Relaxed surfaces of Sr7Pt4Ag2Sb6Cl2 (R-3m)

Miller indices refer to the conventional cell with roughly a = 4.6 Å, c = 94.5 Å. A slab's termination, or an adsorbate's site, needn't be the most stable one. Unless it was free, the lattice is the bulk crystal's, which may come from another functional.

A (0001) slab (2 Ag, 2 Cl, 4 Pt, 6 Sb and 7 Sr atoms), relaxed in r2SCAN+rVV10:
21
Lattice="4.5812 0 0 -2.2906 3.9674 0 0 0 44.6943" pbc="T T F"
Cl 0 0 7.567
Sr 0 2.645 8.858
Sb 2.291 1.322 11.075
Ag 0 0 11.245
Sr 0 2.645 13.454
Sb 0 0 15.611
Pt 2.291 1.322 15.623
Sr 0 2.645 17.858
Sb 0 0 20.091
Pt 2.291 1.322 20.116
Sr 0 2.645 22.347
Pt 0 0 24.578
Sb 2.291 1.322 24.603
Sr 0 2.645 26.837
Pt 0 0 29.071
Sb 2.291 1.322 29.084
Sr 0 2.645 31.241
Ag 2.291 1.322 33.45
Sb 0 0 33.619
Sr 0 2.645 35.837
Cl 2.291 1.322 37.127

A (11-20) slab (10 Ag, 10 Cl, 20 Pt, 30 Sb and 35 Sr atoms), relaxed in r2SCAN+rVV10 with the first 21 atoms held:
105
Lattice="7.9348 0 0 2.6449 31.3596 0 0 0 24.5623" pbc="T T F"
Sr 0 0 12.281
Pt 5.29 2.212 12.281
Sb 2.645 2.255 12.281
Sr 7.935 4.474 12.281
Sb 2.645 6.692 12.281
Pt 5.29 6.711 12.281
Sr 7.935 8.856 12.281
Ag 2.645 11.068 12.281
Sb 5.29 11.228 12.281
Sr 7.935 13.449 12.281
Cl 2.645 14.647 12.281
Cl 7.935 16.712 12.281
Sr 2.645 17.91 12.281
Sb 5.29 20.132 12.281
Ag 7.935 20.291 12.281
Sr 2.645 22.504 12.281
Pt 5.29 24.649 12.281
Sb 7.935 24.668 12.281
Sr 2.645 26.886 12.281
Pt 5.29 29.147 12.281
Sb 7.935 29.104 12.281
Sb 5.686 11.184 7.282
Sb 4.894 20.176 7.282
Sb 2.623 5.994 7.54
Cl 2.759 14.697 7.452
Cl 7.821 16.663 7.452
Sb 7.957 25.366 7.54
Sb 2.618 2.841 7.556
Sb 7.962 28.519 7.556
Sr 7.999 13.623 7.72
Sr 2.581 17.737 7.72
Sr 7.453 4.423 7.783
Ag 3.097 11.098 7.82
Ag 7.482 20.262 7.82
Sr 3.127 26.937 7.783
Sr 7.946 8.77 7.863
Sr 2.634 22.59 7.863
Sr 0 0 8.035
Pt 5.112 6.502 8.12
Pt 5.468 24.857 8.12
Pt 5.089 2.311 8.187
Pt 5.491 29.049 8.187
Pt 1.47 2.303 9.847
Pt 1.478 6.561 9.831
Pt 9.102 24.798 9.831
Pt 9.11 29.056 9.847
Sr 4.016 8.777 9.919
Ag 6.497 11.122 9.868
Sb 1.332 11.218 9.866
Sr 3.996 13.48 9.869
Sr 6.584 17.88 9.869
Sb 9.247 20.142 9.866
Ag 4.083 20.238 9.868
Sr 6.564 22.583 9.919
Sr 3.967 0 9.968
Cl 6.648 14.691 9.99
Cl 3.932 16.669 9.99
Sb 6.772 2.214 10.132
Sb 6.763 6.714 10.101
Sb 3.816 24.646 10.101
Sb 3.807 29.145 10.132
Sr 4.116 4.464 10.227
Sr 6.464 26.895 10.227
Sr 4.116 4.464 14.336
Sr 6.464 26.895 14.336
Sb 6.772 2.214 14.431
Sb 3.807 29.145 14.431
Sb 6.763 6.714 14.461
Sb 3.816 24.646 14.461
Sr 3.967 0 14.594
Sr 4.016 8.777 14.643
Cl 6.648 14.691 14.572
Cl 3.932 16.669 14.572
Sr 6.564 22.583 14.643
Pt 1.47 2.303 14.716
Pt 1.478 6.561 14.731
Ag 6.497 11.122 14.694
Sb 1.332 11.218 14.696
Sr 3.996 13.48 14.694
Sr 6.584 17.88 14.694
Sb 9.247 20.142 14.696
Ag 4.083 20.238 14.694
Pt 9.102 24.798 14.731
Pt 9.11 29.056 14.716
Pt 5.089 2.311 16.375
Pt 5.112 6.502 16.442
Pt 5.468 24.857 16.442
Pt 5.491 29.049 16.375
Sr 0 0 16.527
Sr 7.946 8.77 16.7
Ag 3.097 11.098 16.743
Ag 7.482 20.262 16.743
Sr 2.634 22.59 16.7
Sr 7.453 4.423 16.78
Sr 7.999 13.623 16.842
Sr 2.581 17.737 16.842
Sr 3.127 26.937 16.78
Sb 2.618 2.841 17.006
Sb 2.623 5.994 17.022
Sb 7.957 25.366 17.022
Sb 7.962 28.519 17.006
Cl 2.759 14.697 17.11
Cl 7.821 16.663 17.11
Sb 5.686 11.184 17.28
Sb 4.894 20.176 17.28

A (10-17) slab (6 Ag, 6 Cl, 12 Pt, 18 Sb and 21 Sr atoms), relaxed in r2SCAN+rVV10 with the first 25 atoms held:
63
Lattice="4.5812 0 0 -2.2906 32.6975 0 0 0 26.8309" pbc="T T F"
Ag 0 17.214 11.476
Pt 0 26.457 11.505
Pt 2.291 31.075 11.521
Ag 0 7.62 11.55
Sr 2.291 0.921 12.149
Sr 2.291 19.711 12.118
Cl 0 13.782 12.489
Sb 0 3.423 12.789
Sb 2.291 8.148 12.773
Pt 0 22.143 12.779
Sb 2.291 26.79 12.786
Sr 0 10.653 13.413
Sr 2.291 15.305 13.418
Sr 0 29.328 13.415
Sb 2.291 22.535 14.042
Sb 2.291 31.865 14.045
Pt 2.291 3.815 14.052
Sb 0 17.81 14.058
Cl 2.291 12.176 14.342
Sr 0 6.247 14.713
Sr 0 25.037 14.682
Ag 2.291 18.338 15.281
Pt 2.291 27.58 15.31
Pt 0 32.198 15.326
Ag 2.291 8.743 15.355
Pt 2.291 25.769 8.058
Ag 2.291 5.536 8.171
Cl 2.291 12.513 8.396
Sr 0 18.726 8.671
Sb 0 7.007 8.841
Sr 0 0.171 8.905
Sb 2.291 2.74 8.897
Sb 0 25.53 9.074
Pt 2.291 20.894 9.416
Sr 2.291 9.433 9.463
Sr 0 13.931 9.575
Sr 2.291 28.202 9.818
Sb 2.291 16.58 9.957
Pt 0 2.823 10.233
Sb 0 21.706 10.167
Sb 0 30.754 10.238
Cl 0 11.012 10.525
Sr 2.291 24.005 10.985
Sr 2.291 5.231 11.123
Sr 0 20.727 15.708
Sr 0 1.953 15.846
Cl 2.291 14.946 16.306
Pt 2.291 23.135 16.598
Sb 0 27.902 16.593
Sb 2.291 4.252 16.664
Sb 0 9.378 16.874
Sr 2.291 30.454 17.013
Sr 2.291 12.027 17.256
Pt 0 5.064 17.415
Sr 0 16.525 17.368
Sb 2.291 0.428 17.757
Sb 0 23.218 17.933
Sr 2.291 25.787 17.926
Sb 2.291 18.951 17.989
Sr 2.291 7.232 18.16
Cl 0 13.445 18.435
Ag 0 20.422 18.659
Pt 0 0.189 18.772

A (1 1 -2 12) slab (10 Ag, 10 Cl, 20 Pt, 30 Sb and 35 Sr atoms), relaxed in r2SCAN+rVV10 with the first 41 atoms held:
105
Lattice="7.9348 0 0 2.6449 32.6707 0 0 0 26.095" pbc="T T F"
Sr 3.967 7.858 11.134
Cl 7.935 16.042 11.138
Sb 3.967 24.32 11.171
Pt 9.257 24.302 11.166
Pt 5.29 0.839 11.469
Sb 2.645 0.88 11.481
Sr 2.645 17.192 11.474
Ag 6.612 9.982 11.754
Sb 1.322 10.135 11.799
Sr 6.612 26.449 11.793
Sr 7.935 3.009 12.103
Sb 5.29 19.324 12.097
Ag 7.935 19.477 12.142
Sr 3.967 12.267 12.422
Sb 3.967 28.579 12.415
Pt 9.257 28.62 12.427
Sb 2.645 5.138 12.726
Pt 5.29 5.157 12.731
Cl 6.612 13.417 12.758
Sr 2.645 21.6 12.763
Sr 6.612 30.744 13.048
Sr 7.935 7.216 13.332
Cl 3.967 15.399 13.337
Pt 5.29 23.66 13.364
Sb 7.935 23.678 13.369
Pt 1.322 0.196 13.668
Sb 6.612 0.238 13.68
Sr 6.612 16.549 13.673
Ag 2.645 9.339 13.953
Sb 5.29 9.493 13.998
Sr 2.645 25.807 13.992
Sr 3.967 2.367 14.302
Sb 9.257 18.681 14.296
Ag 3.967 18.835 14.341
Sr 7.935 11.625 14.621
Sb 7.935 27.936 14.614
Pt 5.29 27.978 14.626
Pt 1.322 4.514 14.929
Sb 6.612 4.496 14.924
Cl 2.645 12.775 14.957
Sr 6.612 20.958 14.961
Sb 5.238 21.942 7.573
Sr 7.86 4.339 8.053
Sb 2.656 6.423 8.127
Cl 7.188 14.815 8.072
Ag 7.546 20.795 8.082
Sb 4.06 30.783 8.225
Sr 4.559 13.864 8.291
Sr 2.303 22.865 8.53
Pt 9.597 29.941 8.629
Pt 5.212 6.181 8.688
Cl 4.116 16.655 8.813
Sr 7.088 31.855 8.791
Sr 7.894 8.396 9.016
Sb 7.879 25.191 9.044
Pt 5.501 24.148 9.053
Pt 1.248 0.523 9.33
Sb 6.734 1.509 9.311
Sb 5.561 10.95 9.318
Sr 6.651 17.901 9.327
Sr 2.831 27.259 9.597
Ag 2.942 10.585 9.681
Ag 4.214 20.343 9.666
Sb 9.388 19.856 9.801
Sr 4.079 3.685 10.022
Sb 7.83 28.906 10.194
Pt 5.234 29.447 10.205
Sr 7.982 12.976 10.291
Pt 1.464 5.728 10.382
Cl 2.713 14.067 10.454
Sb 6.747 5.898 10.715
Sr 6.719 22.175 10.801
Sr 10.425 31.281 11.141
Sr 2.8 30.206 14.954
Sr 3.861 6.642 15.294
Sb 3.833 22.919 15.38
Cl 7.867 14.749 15.641
Pt 9.116 23.089 15.713
Sr 2.597 15.84 15.804
Pt 7.991 32.04 15.89
Sb 5.395 32.581 15.901
Sr 6.501 25.132 16.073
Sb 1.192 8.96 16.294
Ag 6.366 8.473 16.429
Ag 7.637 18.231 16.414
Sr 7.749 1.558 16.498
Sr 3.928 10.916 16.768
Sb 5.019 17.866 16.777
Sb 3.845 27.307 16.784
Pt 9.332 28.294 16.765
Pt 5.078 4.668 17.042
Sb 2.7 3.625 17.051
Sr 2.686 20.42 17.079
Cl 6.464 12.161 17.282
Sr 6.137 29.632 17.304
Pt 5.368 22.635 17.407
Pt 3.627 31.546 17.466
Sr 8.276 5.951 17.565
Sr 6.021 14.952 17.804
Sb 9.164 30.704 17.87
Ag 3.034 8.022 18.013
Cl 3.392 14.001 18.023
Sb 7.924 22.394 17.968
Sr 2.72 24.478 18.042
Sb 5.342 6.875 18.522

A (11-23) slab (10 Ag, 10 Cl, 20 Pt, 30 Sb and 35 Sr atoms), relaxed in r2SCAN+rVV10 with the first 39 atoms held:
105
Lattice="7.9348 0 0 -1.3225 31.4432 0 0 0 26.6609" pbc="T T F"
Cl 2.645 14.274 11.216
Cl 0 16.334 11.366
Sr 2.645 17.529 11.454
Sb 5.29 19.744 11.615
Ag 0 19.904 11.627
Sr 2.645 22.11 11.788
Pt 5.29 24.25 11.944
Sb 0 24.269 11.946
Sr 2.645 26.481 12.107
Sb 0 28.693 12.269
Pt 5.29 28.736 12.272
Sr 2.645 30.943 12.433
Pt 1.322 1.706 12.594
Sb 6.612 1.749 12.598
Sr 3.967 3.961 12.759
Pt 1.322 6.192 12.922
Sb 6.612 6.173 12.921
Sr 3.967 8.332 13.078
Ag 6.612 10.538 13.24
Sb 1.322 10.698 13.251
Sr 3.967 12.913 13.413
Cl 6.612 14.108 13.5
Cl 3.967 16.167 13.651
Sr 6.612 17.362 13.738
Sb 1.322 19.578 13.9
Ag 3.967 19.737 13.911
Sr 6.612 21.943 14.073
Pt 1.322 24.083 14.229
Sb 3.967 24.102 14.23
Sr 6.612 26.314 14.392
Sb 3.967 28.526 14.554
Pt 1.322 28.569 14.557
Sr 6.612 30.776 14.718
Pt 5.29 1.539 14.879
Sb 2.645 1.582 14.882
Sr 0 3.794 15.044
Sb 2.645 6.006 15.205
Pt 5.29 6.025 15.207
Sr 0 8.165 15.363
Sb 0.3 30.205 7.82
Sb 6.804 2.593 8.095
Sb 6.68 5.72 8.116
Sr 3.419 31.212 8.104
Pt 1.175 1.328 8.333
Sr 3.605 4.2 8.31
Sb 1.719 10.98 8.253
Pt 5.863 29.31 8.363
Sr 3.996 8.544 8.67
Cl 6.714 14.518 8.712
Pt 1.202 6.24 8.761
Ag 7.068 10.874 8.795
Sr 4.021 13.412 8.886
Cl 3.859 16.487 8.916
Sb 0.959 19.979 9.056
Sr 6.551 17.541 9.219
Ag 3.569 19.995 9.528
Sb 4.215 24.971 9.604
Sr 6.608 22.301 9.67
Sr -0.717 26.791 9.679
Sb 4.041 28.371 9.935
Pt 1.704 24.477 10.031
Pt 1.481 29.132 10.002
Pt 5.359 1.937 10.236
Sb 2.721 1.798 10.364
Pt 5.465 6.172 10.42
Sr 6.556 31.116 10.549
Sr 0.057 8.397 10.708
Sr 0.192 4.094 10.766
Sb 2.823 6.323 10.757
Ag 2.525 10.749 10.832
Sb 5.297 10.846 10.838
Sr 0.007 13.107 11.016
Ag 2.516 10.437 15.66
Sb 5.282 10.54 15.654
Sr 0.026 12.779 15.829
Cl 2.686 13.988 15.788
Cl -0.036 15.933 15.922
Sr 2.606 17.154 16.193
Sb 5.282 19.377 16.311
Ag 0.106 19.488 16.311
Sb -0.121 23.843 16.378
Sr 2.605 21.78 16.469
Pt 5.605 28.401 16.52
Pt 5.172 23.981 16.598
Sr 2.609 26.13 16.571
Pt 0.88 1.528 16.788
Sr 2.781 30.703 16.757
Sb 0.208 28.568 16.975
Pt 0.899 5.782 17.126
Sb 6.303 2.033 17.32
Sr 3.204 3.616 17.415
Sr 3.932 7.966 17.49
Sb 6.297 5.216 17.553
Ag 7.033 10.258 17.693
Sr 4.023 12.758 17.982
Sb 1.684 10.325 18.241
Cl 6.725 13.793 18.335
Sr 6.544 16.825 18.267
Ag 3.553 19.365 18.398
Pt 1.441 23.984 18.388
Cl 3.847 15.735 18.497
Sr 6.591 26.066 18.498
Sr 6.657 21.65 18.556
Sb 0.948 19.154 18.868
Sb 3.984 23.911 18.953

A (11-26) slab (10 Ag, 10 Cl, 20 Pt, 30 Sb and 35 Sr atoms), relaxed in r2SCAN+rVV10 with the first 39 atoms held:
105
Lattice="7.9348 0 0 2.6449 31.6925 0 0 0 26.4389" pbc="T T F"
Pt 5.29 1.527 11.273
Sb 2.645 1.569 11.279
Sr 6.612 17.391 11.275
Sr 7.935 3.764 11.6
Sb 9.257 19.589 11.596
Ag 3.967 19.747 11.619
Sb 2.645 5.959 11.92
Pt 5.29 5.978 11.923
Sr 6.612 21.936 11.939
Sr 7.935 8.101 12.233
Pt 9.257 24.059 12.249
Sb 3.967 24.078 12.252
Ag 2.645 10.29 12.553
Sb 5.29 10.448 12.576
Sr 6.612 26.272 12.573
Sr 7.935 12.646 12.897
Sb 3.967 28.468 12.893
Pt 9.257 28.51 12.9
Cl 2.645 13.831 13.07
Sr 6.612 30.699 13.219
Cl 7.935 15.875 13.369
Pt 1.322 1.196 13.539
Sb 6.612 1.238 13.545
Sr 2.645 17.06 13.542
Sr 3.967 3.433 13.866
Sb 5.29 19.258 13.863
Ag 7.935 19.416 13.886
Pt 1.322 5.647 14.189
Sb 6.612 5.628 14.187
Sr 2.645 21.605 14.206
Sr 3.967 7.77 14.5
Pt 5.29 23.728 14.516
Sb 7.935 23.747 14.519
Ag 6.612 9.959 14.819
Sb 1.322 10.117 14.842
Sr 2.645 25.941 14.839
Sr 3.967 12.315 15.164
Sb 7.935 28.137 15.16
Pt 5.29 28.179 15.166
Sb 5.693 11.031 7.603
Sb 4.13 25.606 7.833
Sr 7.984 8.664 8.043
Ag 3.111 10.925 8.146
Sr 7.219 26.886 8.136
Sb 4.007 28.561 8.19
Cl 2.775 14.565 8.298
Pt 9.63 24.934 8.25
Sr 8.005 13.491 8.398
Cl 7.842 16.498 8.663
Pt 9.453 28.983 8.808
Sb 6.413 1.98 8.933
Sr 6.5 31.227 8.957
Sr 2.587 17.539 9.095
Sb 4.958 19.864 9.075
Pt 0.988 1.758 9.381
Sr 3.734 4.066 9.446
Sb 6.437 6.095 9.504
Ag 7.565 20.071 9.541
Sr 2.873 22.412 9.583
Pt 1.045 6.358 9.937
Sb 7.88 24.131 9.969
Pt 5.292 24.712 10.021
Sr 4.039 8.455 10.076
Ag 6.502 10.727 10.178
Sb 1.347 10.846 10.19
Sr 3.987 13.048 10.524
Pt 5.177 28.725 10.531
Sr 2.48 26.587 10.634
Cl 6.649 14.166 10.803
Sb 7.802 28.819 10.772
Sr 2.606 30.981 10.935
Cl 3.971 16.123 11.141
Cl 6.609 13.583 15.298
Sr 2.684 30.417 15.504
Cl 3.93 15.54 15.636
Sb 2.778 0.887 15.667
Sr 8.1 3.119 15.805
Pt 5.403 0.981 15.908
Sr 6.593 16.658 15.915
Sb 9.233 18.86 16.249
Ag 4.078 18.979 16.261
Pt 5.288 4.994 16.418
Sr 6.54 21.251 16.363
Sb 2.7 5.575 16.47
Pt 9.535 23.348 16.501
Sr 7.706 7.294 16.856
Ag 3.015 9.635 16.898
Sb 4.142 23.611 16.935
Sr 6.845 25.64 16.993
Pt 9.591 27.948 17.058
Sr 7.993 12.167 17.344
Sb 5.621 9.842 17.364
Sb 4.167 27.726 17.506
Sr 6.725 30.172 17.482
Pt 1.127 0.723 17.631
Cl 2.738 13.208 17.776
Sr 2.575 16.215 18.04
Cl 7.804 15.141 18.14
Sb 6.573 1.145 18.249
Pt 0.95 4.772 18.189
Sr 3.36 2.82 18.303
Ag 7.469 18.781 18.293
Sr 2.596 21.041 18.396
Sb 6.45 4.1 18.606
Sb 4.887 18.674 18.836

A (11-23) slab (10 Ag, 10 Cl, 20 Pt, 30 Sb and 35 Sr atoms), relaxed in r2SCAN+rVV10 with the first 39 atoms held:
105
Lattice="7.9348 0 0 -1.3225 31.4432 0 0 0 26.6613" pbc="T T F"
Sr 6.612 17.696 11.289
Sb 1.322 19.911 11.451
Ag 3.967 20.07 11.463
Sr 6.612 22.277 11.624
Pt 1.322 24.417 11.78
Sb 3.967 24.435 11.782
Sr 6.612 26.648 11.943
Pt 1.322 28.903 12.108
Sb 3.967 28.86 12.105
Sr 6.612 31.109 12.269
Sb 2.645 1.915 12.433
Pt 5.29 1.873 12.43
Sr 0 4.128 12.595
Sb 2.645 6.34 12.756
Pt 5.29 6.359 12.758
Sr 0 8.499 12.914
Ag 2.645 10.705 13.075
Sb 5.29 10.864 13.087
Sr 0 13.08 13.249
Cl 2.645 14.274 13.336
Cl 0 16.334 13.486
Sr 2.645 17.529 13.574
Sb 5.29 19.744 13.736
Ag 0 19.904 13.747
Sr 2.645 22.11 13.908
Pt 5.29 24.25 14.065
Sb 0 24.269 14.066
Sr 2.645 26.481 14.228
Sb 0 28.693 14.389
Pt 5.29 28.736 14.392
Sr 2.645 30.943 14.554
Pt 1.322 1.706 14.715
Sb 6.612 1.749 14.718
Sr 3.967 3.961 14.879
Pt 1.322 6.192 15.042
Sb 6.612 6.173 15.041
Sr 3.967 8.332 15.199
Ag 6.612 10.538 15.36
Sb 1.322 10.698 15.371
Sb 2.626 2.715 7.764
Sb 2.626 5.916 7.963
Sr 7.478 4.375 8.096
Sb 5.704 11.175 8.088
Sr -1.313 31.378 8.231
Pt 5.095 2.15 8.355
Sr 0.026 8.716 8.508
Cl 2.768 14.687 8.539
Pt 5.1 6.393 8.605
Ag 3.117 11.057 8.624
Sr 0.072 13.593 8.726
Cl -0.093 16.662 8.751
Sb 4.928 20.129 8.892
Sr 2.602 17.687 9.076
Ag -0.399 20.159 9.364
Sb 0.262 25.109 9.416
Sr 2.652 22.464 9.51
Sr 3.233 26.84 9.643
Sb 0.28 28.62 9.668
Pt 5.674 24.678 9.859
Pt 1.462 2.015 10.022
Pt 5.695 29.095 10.142
Sr 2.671 31.331 10.142
Sb 6.764 2.077 10.305
Pt 1.479 6.37 10.294
Sr 4.026 8.572 10.534
Sr 4.103 4.246 10.553
Sb 6.768 6.505 10.583
Ag 6.499 10.927 10.669
Sb 1.341 11.025 10.666
Sr 4.002 13.281 10.848
Cl 6.649 14.47 11.064
Cl 3.968 16.451 11.233
Sr 4.018 12.936 15.64
Cl 6.652 14.166 15.61
Cl 3.935 16.123 15.768
Sr 6.582 17.326 16.001
Sb 1.315 19.568 16.156
Ag 4.088 19.67 16.155
Sb 3.852 24.084 16.242
Sr 6.467 26.324 16.203
Sr 6.578 22.003 16.278
Pt 1.212 24.18 16.449
Pt 4.826 1.678 16.605
Sb 3.888 28.798 16.646
Pt 1.302 28.356 16.651
Sr -1.214 30.697 16.757
Pt 4.85 5.936 16.949
Sb 2.318 2.19 17.142
Sr 7.159 3.766 17.251
Sr -0.009 8.131 17.309
Sb 2.319 5.373 17.392
Ag 3.036 10.432 17.465
Sr 0.069 12.909 17.769
Sb 5.65 10.487 17.93
Cl 2.758 13.951 18.135
Sr 2.582 17.012 18.111
Ag -0.446 19.542 18.21
Pt 5.523 24.146 18.217
Cl -0.11 15.911 18.303
Sr 2.657 21.876 18.323
Pt 5.701 28.228 18.385
Sb 4.898 19.403 18.73
Sr 3.267 26.26 18.717
Sb 0.092 24.587 18.79
Sb 0.19 27.597 18.91
